Relaxed crystal structures

PrBO3 (Pna21), relaxed in PBE:
{"group": "Pna2_1", "cell": {"a": 6.367, "b": 5.184, "c": 7.555}, "sites": [["Pr", "4a", 0.1147, 0.0605, 0], ["B", "4a", 0.135, 0.5806, 0.1761], ["O", "4a", -0.0008, 0.5831, 0.0349], ["O", "4a", 0.1488, 0.7923, 0.2887], ["O", "4a", 0.2806, 0.3814, 0.1959]]}

LiIO3 (Pna21), relaxed in PBE:
{"group": "Pna2_1", "cell": {"a": 9.462, "b": 5.957, "c": 5.425}, "sites": [["Li", "4a", -0.021, 0.0952, 0.07], ["I", "4a", 0.3103, 0.9194, 0.0205], ["O", "4a", 0.1419, -0.0254, 0.8666], ["O", "4a", 0.4185, 0.1396, 0.8796], ["O", "4a", 0.3652, 0.6707, 0.8462]]}

LiBOF2 (Pna21), relaxed in PBE:
{"group": "Pna2_1", "cell": {"a": 5.306, "b": 9.093, "c": 4.358}, "sites": [["Li", "4a", 0.3672, 0.1454, 0], ["B", "4a", 0.1273, -0.0108, 0.5327], ["O", "4a", 0.096, 0.0149, 0.8538], ["F", "4a", 0.3145, 0.0934, 0.4243], ["F", "4a", 0.2664, 0.8438, 0.4928]]}

Al(OH)F2 (Pnma), relaxed in PBE:
{"group": "Pnma", "cell": {"a": 5.156, "b": 7.338, "c": 5.173}, "sites": [["Al", "4c", 0.0096, 0.25, 0.0137], ["O", "4c", 0.3278, 0.25, 0.1784], ["H", "4c", 0.4606, 0.25, 0.0433], ["F", "4a", 0, 0, 0], ["F", "4c", 0.2027, 0.25, 0.6912]]}

Ga(OH)F2 (Pna21), relaxed in PBE:
{"group": "Pna2_1", "cell": {"a": 5.317, "b": 5.285, "c": 7.612}, "sites": [["Ga", "4a", 0.5126, -0.0192, 0], ["H", "4a", 0.4644, 0.5323, 0.0081], ["O", "4a", 0.339, 0.6658, 0.0292], ["F", "4a", 0.698, 0.3186, 0.9695], ["F", "4a", 0.4791, 0.0636, 0.2464]]}

Y(OH)F2 (Pna21), relaxed in PBE:
{"group": "Pna2_1", "cell": {"a": 6.109, "b": 5.165, "c": 7.151}, "sites": [["Y", "4a", 0.368, 0.0401, 0.25], ["H", "4a", 0.0679, 0.1619, -0.0131], ["O", "4a", 0.1399, 0.3021, 0.0553], ["F", "4a", 0.1626, 0.3225, 0.4277], ["F", "4a", 0.5515, 0.667, 0.2395]]}

B2O3 (Pna21), relaxed in PBE:
{"group": "Pna2_1", "cell": {"a": 4.466, "b": 13.369, "c": 4.385}, "sites": [["B", "4a", 0.0586, 0.0433, 0.932], ["B", "4a", 1.1016, 0.2094, 0.658], ["O", "4a", 0.0589, 0.0288, 0.2438], ["O", "4a", 0.8031, 0.2185, 0.5769], ["O", "4a", 0.191, 0.1301, 0.8343]]}

LiBOF2 (Pna21), relaxed in PBE:
{"group": "Pna2_1", "cell": {"a": 4.401, "b": 9.679, "c": 5.237}, "sites": [["Li", "4a", 0.1918, 0.9905, 0.56], ["B", "4a", 0.3096, 0.1849, 0.0664], ["O", "4a", 0.6298, 0.1948, 0.0232], ["F", "4a", 0.2503, 0.1295, 0.3217], ["F", "4a", 0.199, 0.0678, 0.9019]]}

CaHF3 (Pna21), relaxed in PBE:
{"group": "Pna2_1", "cell": {"a": 6.65, "b": 6.035, "c": 5.871}, "sites": [["Ca", "4a", 0.3468, 0.1294, 0.25], ["H", "4a", 0.0651, 0.1368, 0.8436], ["F", "4a", 0.1356, 0.3004, -0.029], ["F", "4a", 0.1397, 0.3677, 0.4579], ["F", "4a", 0.4971, 0.5108, 0.2479]]}

LiBOF2 (Cmc21), relaxed in PBE:
{"group": "Cmc2_1", "cell": {"a": 5.246, "b": 9.769, "c": 4.354}, "sites": [["Li", "4a", 0, 0.2361, 0], ["B", "4a", 0, 0.0669, 0.4582], ["O", "4a", 0, 0.0568, 0.785], ["F", "8b", 0.2162, 0.1554, 0.3603]]}

BaHF3 (Pna21), relaxed in PBE:
{"group": "Pna2_1", "cell": {"a": 7.723, "b": 6.62, "c": 6.497}, "sites": [["Ba", "4a", 0.3456, 0.1302, 0.25], ["H", "4a", 0.0543, 0.139, 0.8556], ["F", "4a", 0.1158, 0.2846, 0.9684], ["F", "4a", 0.1393, 0.3741, 0.4461], ["F", "4a", 0.501, 0.5239, 0.2678]]}
